Relaxed point defects in GaSe (P63/mmc)

Each is one defect in a periodic cell, named by the atoms that it adds and removes. Nearby atoms may have rearranged, and its site needn't be the most stable one. Unless it was free, the lattice is the bulk crystal's, which may come from another functional.

One interstitial Br atom (BrGa28Se28, charge -1), relaxed in r2SCAN+rVV10:
57
Lattice="7.5076 6.5018 0 -1.8769 9.7527 0 0 0 16.1148" pbc="T T T"
Br -0.001 0.002 -0.001
Se 0.008 4.328 1.791
Se 3.769 4.335 1.786
Se 1.877 7.592 1.778
Se 3.771 10.834 1.827
Se 5.535 7.657 1.926
Se 0.118 10.89 1.934
Se 5.627 13.963 1.923
Ga 1.88 5.422 2.928
Ga 5.616 5.425 2.948
Ga 0.001 8.65 2.947
Ga 0.011 2.18 2.955
Ga 3.666 8.708 3.049
Ga 1.966 11.965 3.049
Ga 5.635 11.833 3.055
Ga 0.013 2.182 5.369
Ga 1.882 5.428 5.362
Ga 5.613 5.428 5.364
Ga -0.001 8.66 5.364
Ga 3.698 8.71 5.45
Ga 1.93 11.957 5.448
Ga 5.629 11.865 5.455
Se 5.642 7.602 6.511
Se 0.018 10.832 6.514
Se 5.623 14.095 6.514
Se 0.049 4.325 6.561
Se 3.759 4.379 6.565
Se 1.849 7.571 6.563
Se 3.757 10.843 6.653
Se 1.871 5.417 9.457
Se 3.78 8.684 9.549
Se 1.867 11.877 9.55
Se 0.004 2.165 9.594
Se 5.609 5.424 9.601
Se -0.011 8.658 9.601
Se 5.581 11.931 9.554
Ga 3.695 4.301 10.664
Ga 0.003 4.391 10.659
Ga 1.93 7.548 10.663
Ga 5.631 7.598 10.749
Ga 0.011 10.831 10.748
Ga 5.618 14.076 10.743
Ga 3.746 10.828 10.75
Ga 3.664 4.291 13.063
Ga -0.011 4.424 13.059
Ga 1.962 7.552 13.063
Ga 5.627 7.607 13.166
Ga 0.018 10.832 13.164
Ga 3.747 10.839 13.184
Ga 5.615 14.075 13.157
Se 0.004 2.292 14.187
Se 5.511 5.367 14.181
Se 0.09 8.598 14.186
Se 1.857 5.422 14.28
Se 3.752 8.669 14.334
Se 1.861 11.924 14.331
Se 5.618 11.929 14.325

One interstitial Br atom (BrGa28Se28, charge +1), loosely relaxed in r2SCAN+rVV10:
57
Lattice="7.5076 6.5018 0 -1.8769 9.7527 0 0 0 16.1148" pbc="T T T"
Se 2.044 7.488 1.293
Se -0.035 11.058 1.328
Se 5.427 13.987 1.341
Ga -0.031 8.68 1.588
Se -0.023 4.359 1.699
Se 3.74 4.353 1.738
Se 5.624 7.609 1.693
Se 3.717 10.839 1.708
Ga 0.027 2.144 2.803
Ga 5.677 5.422 2.804
Ga 1.833 5.528 2.799
Ga 3.651 8.641 2.797
Ga 1.78 11.882 2.804
Ga 5.606 11.998 2.804
Br 0.119 8.648 4.057
Ga 0.028 2.144 5.247
Ga 5.676 5.423 5.247
Ga 1.83 5.529 5.25
Ga 1.78 11.882 5.245
Ga 5.608 12 5.246
Ga 3.649 8.641 5.251
Se 3.737 4.353 6.31
Se 3.717 10.838 6.338
Se -0.023 4.361 6.35
Se 5.625 7.61 6.354
Ga -0.03 8.681 6.58
Se -0.034 11.073 6.732
Se 5.415 13.983 6.717
Se 2.056 7.48 6.766
Se -0.067 2.197 9.699
Se 1.819 5.427 9.707
Se 5.567 5.458 9.699
Se -0.053 8.698 9.722
Se 3.712 8.704 9.704
Se 5.586 11.935 9.703
Se 1.846 11.953 9.709
Ga -0.048 4.352 10.869
Ga 3.712 4.365 10.865
Ga 1.863 7.592 10.858
Ga 5.586 7.614 10.868
Ga -0.043 10.905 10.857
Ga 3.722 10.861 10.869
Ga 5.553 14.098 10.857
Ga -0.049 4.353 13.288
Ga 3.714 4.362 13.291
Ga 1.859 7.596 13.296
Ga 5.585 7.614 13.289
Ga -0.042 10.899 13.297
Ga 3.719 10.863 13.288
Ga 5.559 14.1 13.296
Se 1.82 5.429 14.444
Se -0.053 8.699 14.425
Se 3.71 8.705 14.449
Se 1.843 11.953 14.449
Se -0.064 2.195 14.453
Se 5.57 5.455 14.454
Se 5.584 11.937 14.45

One interstitial Br atom (BrGa28Se28, atomic moments summing to 0.6 μB), relaxed in r2SCAN+rVV10:
57
Lattice="7.5076 6.5018 0 -1.8769 9.7527 0 0 0 16.1148" pbc="T T T"
Se 2.025 7.501 1.323
Se -0.017 11.011 1.347
Se 5.452 13.998 1.337
Se 3.746 4.338 1.711
Se -0.018 4.371 1.68
Se 5.647 7.608 1.678
Se 3.729 10.83 1.663
Ga -0.022 8.665 1.814
Ga 0.051 2.164 2.796
Ga 5.679 5.414 2.798
Ga 1.85 5.511 2.798
Ga 3.678 8.644 2.778
Ga 1.803 11.868 2.799
Ga 5.591 11.994 2.799
Br 0.01 8.594 4.185
Ga 0.098 2.174 5.229
Ga 5.675 5.406 5.234
Ga 1.848 5.513 5.234
Ga 3.695 8.601 5.217
Ga 1.784 11.837 5.235
Ga 5.55 12.012 5.242
Se 3.723 4.316 6.247
Se -0.049 4.408 6.305
Se 5.7 7.616 6.288
Se 3.714 10.772 6.312
Se 2.219 7.405 6.713
Se -0.016 11.166 6.708
Se 5.271 13.926 6.711
Ga -0.013 8.632 6.9
Se -0.073 2.207 9.686
Se 1.808 5.435 9.689
Se 5.561 5.477 9.687
Se 3.701 8.719 9.69
Se 5.578 11.944 9.69
Se 1.841 11.959 9.689
Se -0.06 8.715 9.773
Ga 3.706 4.372 10.847
Ga -0.056 4.363 10.861
Ga 1.873 7.589 10.858
Ga 5.577 7.634 10.861
Ga -0.049 10.942 10.865
Ga 3.712 10.873 10.862
Ga 5.526 14.099 10.859
Ga -0.053 4.36 13.28
Ga 3.707 4.375 13.275
Ga 1.858 7.604 13.285
Ga 5.576 7.633 13.285
Ga -0.048 10.914 13.293
Ga 3.711 10.872 13.282
Ga 5.542 14.111 13.286
Se 1.815 5.437 14.439
Se 5.557 5.472 14.448
Se -0.06 8.705 14.386
Se 5.577 11.947 14.44
Se 1.84 11.969 14.444
Se -0.072 2.208 14.456
Se 3.701 8.716 14.451
